Relaxed surfaces of IrRe8W (Amm2)

Miller indices refer to the conventional cell with roughly a = 4.4 Å, b = 13.8 Å, c = 4.8 Å. A slab's termination, or an adsorbate's site, needn't be the most stable one. Unless it was free, the lattice is the bulk crystal's, which may come from another functional.

A (100) slab (3 Ir, 24 Re and 3 W atoms), relaxed in r2SCAN with the first 10 atoms held:
30
Lattice="4.8001 0 0 2.4 6.9056 0 0 0 25.8627" pbc="T T F"
W 3.248 0 11.819
Re 0.823 1.412 11.819
Re 3.189 2.771 11.819
Re 5.589 4.135 11.819
Re 3.223 5.494 11.819
Ir 0.011 0 14.044
Re 2.365 1.375 14.044
Re 4.795 2.758 14.044
Re 2.395 4.147 14.044
Re 4.765 5.531 14.044
W 3.217 0 7.379
Re 0.81 1.413 7.431
Re 3.174 2.776 7.414
Re 5.574 4.13 7.414
Re 3.211 5.493 7.431
Ir 0.003 0 9.529
Re 2.372 1.372 9.516
Re 4.794 2.753 9.515
Re 2.394 4.153 9.515
Re 4.772 5.534 9.516
W 3.231 0 16.338
Re 3.188 2.778 16.339
Re 5.588 4.128 16.339
Re 0.824 1.414 16.355
Re 3.224 5.491 16.355
Re 2.4 1.372 18.421
Re 4.802 2.762 18.412
Re 2.402 4.143 18.412
Re 4.8 5.534 18.421
Ir 0.013 0 18.46

A (010) slab (2 Ir, 16 Re and 2 W atoms), relaxed in r2SCAN with the first 8 atoms held:
20
Lattice="4.4491 0 0 0 4.8001 0 0 0 27.1763" pbc="T T F"
Re 2.225 0.823 11.489
Re 0 2.365 11.526
Ir 0 0.011 12.901
W 2.225 3.248 12.901
Re 2.225 0.823 14.313
Re 0 2.365 14.276
Re 2.225 3.189 15.672
Re 0 4.795 15.659
Re 2.225 3.288 7.541
Re 0 4.679 7.542
Re 2.225 0.755 8.69
Re 0 2.418 8.686
Re 2.225 3.199 10.107
Re 0 4.775 10.134
Re 0 2.398 17.011
Re 2.225 0.797 17.05
Re 2.225 3.201 18.407
Re 0 4.681 18.478
W 2.225 0.935 19.649
Ir 0 2.218 19.693

A (051) slab (5 Ir, 40 Re and 5 W atoms), relaxed in r2SCAN with the first 20 atoms held:
50
Lattice="4.4491 0 0 0 13.8453 0 0 0 25.1356" pbc="T T F"
Ir 0 0.01 10.583
Re 0 2.736 10.566
Re 0 5.532 10.578
Re 0 8.305 10.572
Re 0 11.049 10.555
Re 2.225 0.009 12.212
W 2.225 2.815 12.197
Re 2.225 5.578 12.158
Re 2.225 8.306 12.161
Re 2.225 11.067 12.175
Re 0 1.364 12.949
Ir 0 4.17 12.977
Re 0 6.896 12.96
Re 0 9.692 12.973
Re 0 12.465 12.966
Re 2.225 1.382 14.57
Re 2.225 4.169 14.606
W 2.225 6.975 14.592
Re 2.225 9.738 14.552
Re 2.225 12.467 14.555
Re 2.225 0.015 7.504
Re 2.225 2.756 7.507
Re 2.225 5.526 7.534
W 2.225 8.383 7.527
Re 2.225 11.139 7.527
Re 0 1.369 8.215
Re 0 4.101 8.199
Re 0 6.849 8.2
Ir 0 9.679 8.169
Re 0 12.439 8.209
Re 2.225 1.422 9.782
Re 2.225 4.159 9.773
Re 2.225 6.918 9.782
Re 2.225 9.678 9.807
W 2.225 12.479 9.808
Re 0 0.028 15.387
Re 0 2.787 15.37
Re 0 5.54 15.36
Ir 0 8.342 15.374
Re 0 11.015 15.387
Re 2.225 0.082 16.941
Re 2.225 2.781 16.946
Re 2.225 5.541 16.995
Re 2.225 8.347 16.991
W 2.225 11.102 16.987
Re 0 1.351 17.618
Re 0 4.134 17.634
Re 0 6.887 17.585
Re 0 9.686 17.632
Ir 0 12.464 17.684

A (001) slab (5 Ir, 40 Re and 5 W atoms), relaxed in r2SCAN with the first 20 atoms held:
50
Lattice="4.4491 0 0 0 13.8111 0 0 0 25.2227" pbc="T T F"
Re 2.225 2.771 10.594
Re 2.225 5.494 10.628
Re 2.225 8.318 10.628
Re 2.225 11.04 10.594
W 2.225 0 10.653
Ir 0 0 12.216
Re 0 2.758 12.2
Re 0 5.531 12.17
Re 0 8.28 12.17
Re 0 11.053 12.2
Re 2.225 1.412 13.028
Re 2.225 4.135 12.994
Re 2.225 9.676 12.994
Re 2.225 12.399 13.028
W 2.225 6.906 13.053
Re 0 1.375 14.57
Re 0 4.147 14.6
Ir 0 6.906 14.616
Re 0 9.664 14.6
Re 0 12.436 14.57
Ir 0 0 7.504
Re 0 2.701 7.533
Re 0 11.11 7.533
Re 0 5.482 7.551
Re 0 8.329 7.551
Re 2.225 1.414 8.205
Re 2.225 4.128 8.196
W 2.225 6.906 8.215
Re 2.225 9.683 8.196
Re 2.225 12.397 8.205
Re 0 1.412 9.77
Re 0 4.178 9.786
Ir 0 6.906 9.817
Re 0 9.633 9.786
Re 0 12.399 9.77
W 2.225 0 15.415
Re 2.225 2.782 15.385
Re 2.225 5.508 15.419
Re 2.225 8.304 15.419
Re 2.225 11.029 15.385
Re 0 5.523 16.95
Re 0 8.288 16.95
Ir 0 0 17.036
Re 0 2.765 16.952
Re 0 11.046 16.952
Re 2.225 1.366 17.662
Re 2.225 4.113 17.653
Re 2.225 9.699 17.653
Re 2.225 12.445 17.662
W 2.225 6.906 17.756
